Relaxed structures: Cmcm ZrSi2(010) on Pnma NiSi(001)

4 cells of ZrSi2(010) on 3 of NiSi(001), with [101] along [100]; the film is strained by −1.6% and −3.9% in the plane and +2.5% along its normal. The learned potential PET-MAD placed the film on the substrate, for up to three pairs of terminations. DFT then relaxed up to 6 Å on each side of the interface, with the rest of the substrate held and the rest of the film rigid, and the same atoms of each slab alone.

The interface (30 Ni, 62 Si and 16 Zr atoms), relaxed in r2SCAN+rVV10:
108
Lattice="0 5.109 0 -9.9855 0 0 0 0 40.32" pbc="T T F"
Si -7.488 0.936 6.503
Si -4.159 0.936 6.503
Si -0.831 0.936 6.503
Ni -9.154 2.421 6.92
Ni -5.825 2.421 6.92
Ni -2.497 2.421 6.92
Ni -9.153 5.022 7.583
Ni -5.824 5.022 7.583
Ni -2.496 5.022 7.583
Si -7.489 3.463 8.058
Si -4.161 3.463 8.058
Si -0.832 3.463 8.058
Si -9.153 1.612 9.075
Si -5.825 1.612 9.075
Si -2.496 1.612 9.075
Ni -7.489 0.024 9.63
Ni -4.161 0.024 9.63
Ni -0.832 0.024 9.63
Ni -7.489 2.599 10.291
Ni -4.161 2.599 10.291
Ni -0.832 2.599 10.291
Si -9.153 4.193 10.887
Si -5.824 4.193 10.887
Si -2.496 4.193 10.887
Si -7.489 0.914 11.802
Si -4.161 0.914 11.802
Si -0.832 0.914 11.802
Ni -9.153 2.513 12.391
Ni -5.825 2.513 12.391
Ni -2.496 2.513 12.391
Ni -9.153 5.068 13.073
Ni -5.825 5.068 13.073
Ni -2.496 5.068 13.073
Si -7.489 3.469 13.662
Si -4.161 3.469 13.662
Si -0.832 3.469 13.662
Si -9.085 1.619 14.605
Si -2.557 1.622 14.617
Si -5.827 1.656 14.562
Ni -0.84 0.068 15.096
Ni -7.373 0.02 15.247
Ni -4.281 0.021 15.243
Ni -0.805 2.661 15.825
Ni -7.423 2.565 15.897
Ni -4.229 2.564 15.893
Si -2.584 4.147 16.382
Si -9.07 4.179 16.39
Si -5.829 4.138 16.697
Si -0.856 0.938 17.185
Si -7.424 0.915 17.54
Si -4.243 0.869 17.51
Ni -8.961 2.452 18.035
Si -0.882 3.433 18.054
Ni -2.804 2.454 18.15
Ni -5.708 2.536 18.305
Ni -9.375 5.062 18.534
Ni -2.328 5.083 18.528
Ni -5.863 5.076 18.837
Si -7.719 3.757 19.383
Si -3.973 3.828 19.45
Si -0.864 1.32 19.822
Zr -8.277 1.179 20.751
Zr -3.478 1.229 20.773
Zr -0.908 3.805 20.792
Zr -5.878 3.708 21.221
Si -5.884 1.163 21.793
Si -8.449 3.693 21.783
Si -3.328 3.81 21.827
Si -9.745 0.106 22.917
Si -2.012 2.308 22.939
Si -7.138 2.453 23.323
Si -4.641 5.052 23.349
Zr -9.64 2.539 24.089
Zr -4.567 2.489 24.084
Zr -7.202 5.017 24.09
Zr -2.122 4.985 24.089
Si -8.382 1.203 26.262
Si -5.885 1.203 26.264
Si -3.389 1.203 26.262
Si -0.893 1.203 26.264
Si -8.382 3.758 26.264
Si -5.886 3.758 26.262
Si -3.389 3.758 26.264
Si -0.893 3.758 26.262
Zr -7.136 2.481 28.429
Zr -2.143 2.481 28.429
Zr -9.633 5.035 28.429
Zr -4.64 5.035 28.429
Si -9.632 2.48 29.29
Si -4.639 2.48 29.29
Si -7.136 5.034 29.29
Si -2.143 5.034 29.29
Si -8.383 1.205 30.84
Si -3.39 1.205 30.84
Si -5.887 3.759 30.84
Si -0.894 3.759 30.84
Zr -5.886 1.204 31.641
Zr -0.894 1.204 31.641
Zr -8.383 3.758 31.641
Zr -3.39 3.758 31.641
Si -7.131 2.486 33.849
Si -2.139 2.486 33.849
Si -9.628 5.041 33.849
Si -4.635 5.041 33.849
Si -9.626 2.476 33.852
Si -4.633 2.476 33.852
Si -7.129 5.031 33.852
Si -2.136 5.031 33.852

The strained slab of Cmcm ZrSi2(010) alone (32 Si and 16 Zr atoms), relaxed in r2SCAN+rVV10:
48
Lattice="0 5.109 0 -9.9855 0 0 0 0 28" pbc="T T F"
Si -0.87 1.238 7.223
Si -5.863 1.236 7.302
Zr -8.372 1.236 8.129
Zr -3.354 1.237 8.129
Zr -5.863 3.79 8.093
Zr -0.87 3.792 8.074
Si -8.361 3.788 8.967
Si -3.364 3.794 8.967
Si -9.752 0.09 10.184
Si -4.76 0.1 10.177
Si -6.966 2.373 10.178
Si -1.973 2.383 10.182
Zr -9.541 2.574 11.243
Zr -4.548 2.579 11.242
Zr -7.178 5.003 11.242
Zr -2.185 5.008 11.243
Si -8.359 1.236 13.415
Si -5.862 1.237 13.416
Si -3.366 1.236 13.415
Si -0.869 1.237 13.416
Si -8.358 3.791 13.416
Si -5.863 3.791 13.415
Si -3.366 3.791 13.416
Si -0.87 3.791 13.415
Zr -7.113 2.514 15.581
Zr -2.12 2.514 15.581
Zr -9.609 5.068 15.581
Zr -4.617 5.068 15.581
Si -9.609 2.513 16.442
Si -4.616 2.513 16.442
Si -7.112 5.068 16.442
Si -2.12 5.068 16.442
Si -8.36 1.238 17.992
Si -3.367 1.238 17.992
Si -5.864 3.792 17.992
Si -0.871 3.792 17.992
Zr -5.863 1.237 18.793
Zr -0.87 1.237 18.793
Zr -8.359 3.791 18.793
Zr -3.367 3.791 18.793
Si -9.602 2.51 21.004
Si -7.108 2.519 21.002
Si -4.609 2.51 21.004
Si -2.115 2.519 21.002
Si -9.604 5.074 21.002
Si -7.106 5.064 21.004
Si -4.612 5.074 21.002
Si -2.113 5.064 21.004

The interface (30 Ni, 62 Si and 16 Zr atoms), relaxed in r2SCAN+rVV10:
108
Lattice="0 5.109 0 -9.9855 0 0 0 0 40.96" pbc="T T F"
Si -7.488 0.936 6.625
Si -4.159 0.936 6.625
Si -0.831 0.936 6.625
Ni -9.154 2.421 7.041
Ni -5.825 2.421 7.041
Ni -2.497 2.421 7.041
Ni -9.153 5.022 7.704
Ni -5.824 5.022 7.704
Ni -2.496 5.022 7.704
Si -7.489 3.463 8.179
Si -4.161 3.463 8.179
Si -0.832 3.463 8.179
Si -9.153 1.612 9.196
Si -5.825 1.612 9.196
Si -2.496 1.612 9.196
Ni -7.489 0.024 9.751
Ni -4.161 0.024 9.751
Ni -0.832 0.024 9.751
Ni -7.489 2.599 10.412
Ni -4.161 2.599 10.412
Ni -0.832 2.599 10.412
Si -9.153 4.193 11.008
Si -5.824 4.193 11.008
Si -2.496 4.193 11.008
Si -7.489 0.914 11.923
Si -4.161 0.914 11.923
Si -0.832 0.914 11.923
Ni -9.153 2.513 12.512
Ni -5.825 2.513 12.512
Ni -2.496 2.513 12.512
Ni -9.153 5.068 13.194
Ni -5.825 5.068 13.194
Ni -2.496 5.068 13.194
Si -7.489 3.469 13.783
Si -4.161 3.469 13.783
Si -0.832 3.469 13.783
Si -9.163 1.641 14.71
Si -5.825 1.626 14.732
Si -2.486 1.64 14.71
Ni -7.53 0.037 15.293
Ni -4.12 0.037 15.293
Ni -0.83 0.032 15.33
Ni -7.496 2.586 15.967
Ni -4.153 2.587 15.966
Ni -0.832 2.595 15.971
Si -5.825 4.156 16.502
Si -9.159 4.204 16.63
Si -2.488 4.205 16.628
Si -7.505 0.913 17.515
Si -4.142 0.913 17.513
Si -0.831 0.961 17.528
Ni -9.08 2.502 18.079
Ni -5.824 2.53 18.108
Ni -2.568 2.503 18.077
Ni -5.823 5.04 18.562
Ni -9.215 5.076 18.856
Ni -2.434 5.075 18.855
Si -0.829 3.128 19.412
Si -7.417 3.649 19.409
Si -4.232 3.647 19.41
Si -2.904 1.872 20.344
Si -8.733 1.875 20.352
Si -5.823 4.934 20.843
Si -0.831 5.002 20.776
Zr -5.824 2.281 21.726
Zr -8.353 4.769 21.845
Zr -3.293 4.773 21.846
Zr -0.832 2.325 22.007
Si -9.555 0.968 24.031
Si -7.067 0.982 23.958
Si -4.581 0.981 23.965
Si -2.092 0.968 24.027
Si -7.061 3.509 23.979
Si -4.586 3.51 23.973
Si -9.552 3.555 24.05
Si -2.095 3.556 24.054
Zr -8.32 2.254 26.198
Zr -3.327 2.254 26.198
Zr -5.824 4.808 26.198
Zr -0.831 4.808 26.198
Si -5.824 2.253 27.058
Si -0.831 2.253 27.058
Si -8.32 4.807 27.058
Si -3.327 4.807 27.058
Si -9.566 0.978 28.597
Si -4.573 0.978 28.597
Si -7.07 3.532 28.597
Si -2.077 3.532 28.597
Zr -7.07 0.977 29.459
Zr -2.077 0.977 29.459
Zr -9.566 3.532 29.459
Zr -4.574 3.532 29.459
Si -8.316 2.257 31.62
Si -5.823 2.259 31.62
Si -3.323 2.257 31.62
Si -0.831 2.259 31.62
Si -8.32 4.814 31.62
Si -5.819 4.812 31.62
Si -3.327 4.814 31.62
Si -0.827 4.812 31.62
Zr -9.571 0.983 33.755
Zr -4.578 0.983 33.755
Zr -7.074 3.537 33.755
Zr -2.081 3.537 33.755
Si -7.076 0.982 34.445
Si -2.083 0.982 34.445
Si -9.572 3.536 34.445
Si -4.579 3.536 34.445

The strained slab of Cmcm ZrSi2(010) alone (32 Si and 16 Zr atoms), relaxed in r2SCAN+rVV10:
48
Lattice="0 5.109 0 -9.9855 0 0 0 0 26.88" pbc="T T F"
Si -8.315 2.214 6.696
Si -3.322 2.214 6.697
Si -5.819 4.768 6.695
Si -0.826 4.768 6.696
Zr -5.819 2.214 7.473
Zr -0.826 2.214 7.473
Zr -8.315 4.769 7.473
Zr -3.322 4.769 7.473
Si -9.563 0.937 9.63
Si -7.066 0.936 9.628
Si -4.57 0.937 9.63
Si -2.074 0.936 9.628
Si -9.563 3.491 9.628
Si -7.066 3.491 9.63
Si -4.57 3.491 9.628
Si -2.074 3.491 9.63
Zr -8.314 2.214 11.809
Zr -3.321 2.214 11.809
Zr -5.818 4.768 11.809
Zr -0.825 4.768 11.809
Si -5.817 2.213 12.669
Si -0.825 2.213 12.669
Si -8.314 4.767 12.669
Si -3.321 4.767 12.669
Si -9.56 0.938 14.208
Si -4.567 0.938 14.208
Si -7.063 3.492 14.208
Si -2.071 3.492 14.208
Zr -7.064 0.937 15.069
Zr -2.071 0.937 15.069
Zr -9.56 3.492 15.069
Zr -4.567 3.492 15.069
Si -8.31 2.218 17.231
Si -5.817 2.22 17.231
Si -3.317 2.218 17.231
Si -0.825 2.22 17.231
Si -8.314 4.774 17.231
Si -5.813 4.772 17.231
Si -3.321 4.774 17.231
Si -0.821 4.772 17.231
Zr -9.564 0.943 19.366
Zr -4.572 0.943 19.366
Zr -7.068 3.497 19.366
Zr -2.075 3.497 19.366
Si -7.069 0.942 20.055
Si -2.077 0.942 20.055
Si -9.566 3.497 20.055
Si -4.573 3.497 20.055

The interface (30 Ni, 62 Si and 16 Zr atoms), relaxed in r2SCAN+rVV10:
108
Lattice="0 5.109 0 -9.9855 0 0 0 0 40.32" pbc="T T F"
Si -7.488 0.936 6.612
Si -4.159 0.936 6.612
Si -0.831 0.936 6.612
Ni -9.154 2.421 7.029
Ni -5.825 2.421 7.029
Ni -2.497 2.421 7.029
Ni -9.153 5.022 7.691
Ni -5.824 5.022 7.691
Ni -2.496 5.022 7.691
Si -7.489 3.463 8.166
Si -4.161 3.463 8.166
Si -0.832 3.463 8.166
Si -9.153 1.612 9.184
Si -5.825 1.612 9.184
Si -2.496 1.612 9.184
Ni -7.489 0.024 9.739
Ni -4.161 0.024 9.739
Ni -0.832 0.024 9.739
Ni -7.489 2.599 10.399
Ni -4.161 2.599 10.399
Ni -0.832 2.599 10.399
Si -9.153 4.193 10.996
Si -5.824 4.193 10.996
Si -2.496 4.193 10.996
Si -7.489 0.914 11.911
Si -4.161 0.914 11.911
Si -0.832 0.914 11.911
Ni -9.153 2.513 12.499
Ni -5.825 2.513 12.499
Ni -2.496 2.513 12.499
Ni -9.153 5.068 13.182
Ni -5.825 5.068 13.182
Ni -2.496 5.068 13.182
Si -7.489 3.469 13.77
Si -4.161 3.469 13.77
Si -0.832 3.469 13.77
Si -9.151 1.627 14.706
Si -5.784 1.631 14.691
Si -2.542 1.631 14.697
Ni -7.43 0.039 15.31
Ni -0.894 0.04 15.309
Ni -4.164 5.105 15.389
Ni -7.44 2.592 15.891
Ni -0.875 2.593 15.884
Ni -4.169 2.539 16.037
Si -9.156 4.242 16.466
Si -5.827 4.119 16.665
Si -2.498 4.11 16.659
Si -7.46 0.993 17.494
Si -0.874 0.999 17.49
Si -4.163 0.783 17.625
Ni -9.155 2.465 17.728
Ni -5.582 2.466 18.33
Ni -2.753 2.465 18.323
Ni -9.163 5.027 18.742
Ni -6.061 5.015 18.838
Ni -2.265 5.007 18.828
Si -7.598 3.245 19.039
Si -0.734 3.233 19.035
Si -4.162 3.879 19.407
Si -7.901 5.05 20.87
Si -0.43 5.046 20.869
Si -5.45 2.362 20.967
Si -2.893 2.366 20.989
Si -5.456 5.005 21.121
Si -2.874 5.014 21.117
Si -7.91 2.422 21.192
Si -0.435 2.418 21.187
Zr -9.159 1.15 23.244
Zr -4.17 1.168 23.186
Zr -6.664 3.723 23.209
Zr -1.678 3.715 23.205
Si -6.664 1.168 24.085
Si -1.675 1.162 24.087
Si -9.162 3.713 24.086
Si -4.171 3.713 24.077
Si -7.914 2.437 25.615
Si -2.921 2.437 25.615
Si -5.418 4.992 25.615
Si -0.425 4.992 25.615
Zr -5.418 2.437 26.476
Zr -0.426 2.437 26.476
Zr -7.915 4.991 26.476
Zr -2.922 4.991 26.476
Si -9.163 1.158 28.642
Si -6.666 1.159 28.643
Si -4.17 1.158 28.642
Si -1.673 1.159 28.643
Si -9.162 3.713 28.643
Si -6.666 3.713 28.642
Si -4.17 3.713 28.643
Si -1.674 3.713 28.642
Zr -7.917 2.437 30.78
Zr -2.925 2.437 30.78
Zr -5.421 4.991 30.78
Zr -0.428 4.991 30.78
Si -5.421 2.436 31.733
Si -0.428 2.436 31.733
Si -7.917 4.99 31.733
Si -2.924 4.99 31.733
Si -9.169 1.159 33.417
Si -4.177 1.159 33.417
Si -6.673 3.714 33.417
Si -1.68 3.714 33.417
Zr -6.672 1.16 33.807
Zr -1.679 1.16 33.807
Zr -9.168 3.715 33.807
Zr -4.175 3.715 33.807

The strained slab of Cmcm ZrSi2(010) alone (32 Si and 16 Zr atoms), relaxed in r2SCAN+rVV10:
48
Lattice="0 5.109 0 -9.9855 0 0 0 0 25.92" pbc="T T F"
Si -7.918 2.404 6.56
Si -5.422 2.408 6.565
Si -2.924 2.405 6.558
Si -0.429 2.406 6.566
Si -7.918 4.961 6.566
Si -5.422 4.957 6.558
Si -2.925 4.96 6.564
Si -0.428 4.959 6.559
Zr -9.168 1.127 8.805
Zr -4.175 1.127 8.803
Zr -6.672 3.682 8.805
Zr -1.679 3.682 8.805
Si -6.672 1.128 9.588
Si -1.679 1.127 9.588
Si -9.168 3.682 9.588
Si -4.176 3.682 9.588
Si -7.92 2.405 11.146
Si -2.927 2.405 11.146
Si -5.424 4.959 11.146
Si -0.431 4.959 11.146
Zr -5.424 2.404 12.007
Zr -0.431 2.404 12.007
Zr -7.92 4.959 12.007
Zr -2.928 4.959 12.007
Si -9.168 1.126 14.173
Si -6.672 1.126 14.174
Si -4.176 1.126 14.173
Si -1.679 1.126 14.174
Si -9.168 3.68 14.174
Si -6.672 3.68 14.173
Si -4.175 3.68 14.174
Si -1.679 3.68 14.173
Zr -7.923 2.404 16.311
Zr -2.93 2.404 16.311
Zr -5.427 4.958 16.311
Zr -0.434 4.958 16.311
Si -5.426 2.403 17.264
Si -0.434 2.403 17.264
Si -7.923 4.958 17.264
Si -2.93 4.958 17.264
Si -9.175 1.126 18.948
Si -4.182 1.126 18.948
Si -6.679 3.681 18.948
Si -1.686 3.681 18.948
Zr -6.677 1.127 19.338
Zr -1.685 1.127 19.338
Zr -9.174 3.682 19.338
Zr -4.181 3.682 19.338
